Relaxed structures: Im-3m Li(100) on P4/mbm YB4(001)

4 cells of Li(100) on 1 of YB4(001), with [010] along [100]; the film is strained by +2.1% and +2.1% in the plane and −3.0% along its normal. The learned potential PET-MAD placed the film on the substrate, for up to three pairs of terminations. DFT then relaxed up to 6 Å on each side of the interface, with the rest of the substrate held and the rest of the film rigid, and the same atoms of each slab alone.

The interface (48 B, 28 Li and 12 Y atoms), relaxed in r2SCAN+rVV10:
88
Lattice="7.0959 0 0 0 7.0959 0 0 0 34.56" pbc="T T F"
Y 2.237 1.313 6.642
Y 5.781 2.237 6.644
Y 1.307 4.857 6.643
Y 4.856 5.792 6.645
B 3.546 3.547 7.116
B 7.094 7.094 7.115
B 5.862 0.274 8.434
B 4.18 0.632 8.444
B 0.276 1.232 8.432
B 3.822 2.313 8.436
B 0.629 2.913 8.443
B 2.311 3.272 8.432
B 4.78 3.823 8.433
B 6.462 4.178 8.441
B 3.271 4.781 8.431
B 6.82 5.86 8.434
B 2.916 6.463 8.442
B 1.233 6.819 8.434
B 3.547 3.548 9.64
B 0.001 7.094 9.64
Y 2.247 1.298 10.434
Y 5.793 2.245 10.435
Y 1.296 4.843 10.433
Y 4.847 5.796 10.435
B 0.001 0 11.249
B 3.548 3.549 11.248
B 5.851 0.275 12.443
B 4.166 0.618 12.45
B 0.275 1.244 12.446
B 3.823 2.303 12.445
B 0.618 2.929 12.45
B 2.303 3.272 12.443
B 4.793 3.823 12.443
B 6.478 4.165 12.45
B 3.273 4.792 12.445
B 6.821 5.851 12.445
B 1.245 6.82 12.444
B 2.93 6.477 12.451
B 0 -0.001 13.644
B 3.548 3.548 13.643
Y 2.255 1.289 14.416
Y 5.804 2.258 14.416
Y 1.293 4.836 14.416
Y 4.841 5.806 14.416
B 3.552 3.546 15.286
B 7.093 7.094 15.287
B 4.158 0.613 16.347
B 0.618 2.933 16.346
B 6.486 4.161 16.347
B 2.931 6.48 16.346
B 5.856 0.276 16.454
B 0.264 1.236 16.487
B 3.817 2.308 16.486
B 2.314 3.271 16.452
B 4.789 3.824 16.453
B 3.285 4.784 16.487
B 6.828 5.856 16.487
B 1.235 6.819 16.453
Li 2.232 1.217 17.703
Li 5.832 2.372 17.714
Li 1.317 4.765 17.703
Li 4.813 5.92 17.714
B 3.553 3.54 17.755
B 7.092 7.088 17.755
Li 0.138 1.3 19.729
Li 3.769 2.071 19.659
Li 3.417 4.846 19.729
Li 6.881 5.622 19.659
Li 1.591 3.411 21.296
Li 1.965 6.959 21.296
Li 5.516 3.512 21.351
Li 5.136 7.06 21.352
Li 0.003 1.693 23.153
Li 3.551 1.693 23.153
Li 0.003 5.241 23.153
Li 3.551 5.241 23.153
Li 1.777 3.471 24.79
Li 5.325 3.471 24.79
Li 1.777 7.019 24.79
Li 5.325 7.019 24.79
Li 0.005 1.705 26.398
Li 3.553 1.705 26.398
Li 0.005 5.253 26.398
Li 3.553 5.253 26.398
Li 1.779 3.481 28.188
Li 5.327 3.481 28.188
Li 1.779 7.029 28.188
Li 5.327 7.029 28.188

The slab of P4/mbm YB4(001) alone (48 B and 12 Y atoms), relaxed in r2SCAN+rVV10:
60
Lattice="7.0959 0 0 0 7.0959 0 0 0 24" pbc="T T F"
Y 2.237 1.313 6.64
Y 5.781 2.237 6.642
Y 1.307 4.857 6.641
Y 4.856 5.792 6.643
B 3.546 3.547 7.114
B 7.094 7.094 7.113
B 5.862 0.274 8.432
B 4.18 0.632 8.441
B 0.276 1.232 8.43
B 3.822 2.313 8.434
B 0.629 2.913 8.441
B 2.311 3.272 8.43
B 4.78 3.823 8.431
B 6.462 4.178 8.439
B 3.271 4.781 8.429
B 6.82 5.86 8.432
B 2.916 6.463 8.44
B 1.233 6.819 8.432
B 3.547 3.548 9.637
B 0.001 7.094 9.638
Y 2.247 1.298 10.432
Y 5.793 2.245 10.432
Y 1.296 4.843 10.431
Y 4.847 5.796 10.433
B 0.001 0 11.247
B 3.548 3.549 11.246
B 5.848 0.27 12.444
B 4.163 0.616 12.409
B 0.27 1.248 12.444
B 3.818 2.3 12.444
B 0.615 2.932 12.409
B 2.299 3.278 12.444
B 4.795 3.818 12.445
B 6.48 4.163 12.409
B 3.277 4.796 12.444
B 6.825 5.848 12.444
B 2.933 6.481 12.409
B 1.248 6.825 12.444
B 0 0 13.645
B 3.547 3.548 13.645
Y 2.256 1.291 14.428
Y 5.804 2.257 14.428
Y 1.291 4.84 14.427
Y 4.838 5.805 14.428
B 0 0.001 15.316
B 3.547 3.549 15.317
B 4.148 0.601 16.207
B 0.599 2.949 16.208
B 6.497 4.149 16.209
B 2.949 6.497 16.208
B 5.774 0.264 16.426
B 0.261 1.322 16.426
B 3.81 2.227 16.427
B 2.226 3.285 16.426
B 4.87 3.811 16.425
B 3.286 4.871 16.427
B 6.834 5.775 16.427
B 1.322 6.834 16.426
B 0.001 0.001 17.36
B 3.548 3.549 17.36

The strained slab of Im-3m Li(100) alone (28 Li atoms), relaxed in r2SCAN+rVV10:
28
Lattice="7.0959 0 0 0 7.0959 0 0 0 24" pbc="T T F"
Li 1.789 3.465 6.383
Li 5.338 3.465 6.385
Li 1.789 7.013 6.381
Li 5.338 7.013 6.382
Li 0.016 1.688 8.277
Li 3.563 1.688 8.277
Li 0.016 5.239 8.277
Li 3.563 5.239 8.277
Li 1.789 3.462 10.071
Li 5.337 3.462 10.07
Li 1.789 7.01 10.073
Li 5.338 7.01 10.072
Li 0.015 1.686 12
Li 3.563 1.686 12
Li 0.015 5.234 12
Li 3.563 5.234 12
Li 1.789 3.464 13.637
Li 5.337 3.464 13.637
Li 1.789 7.012 13.637
Li 5.337 7.012 13.637
Li 0.017 1.698 15.245
Li 3.565 1.698 15.245
Li 0.017 5.246 15.245
Li 3.565 5.246 15.245
Li 1.79 3.474 17.034
Li 5.338 3.474 17.034
Li 1.79 7.022 17.034
Li 5.338 7.022 17.034
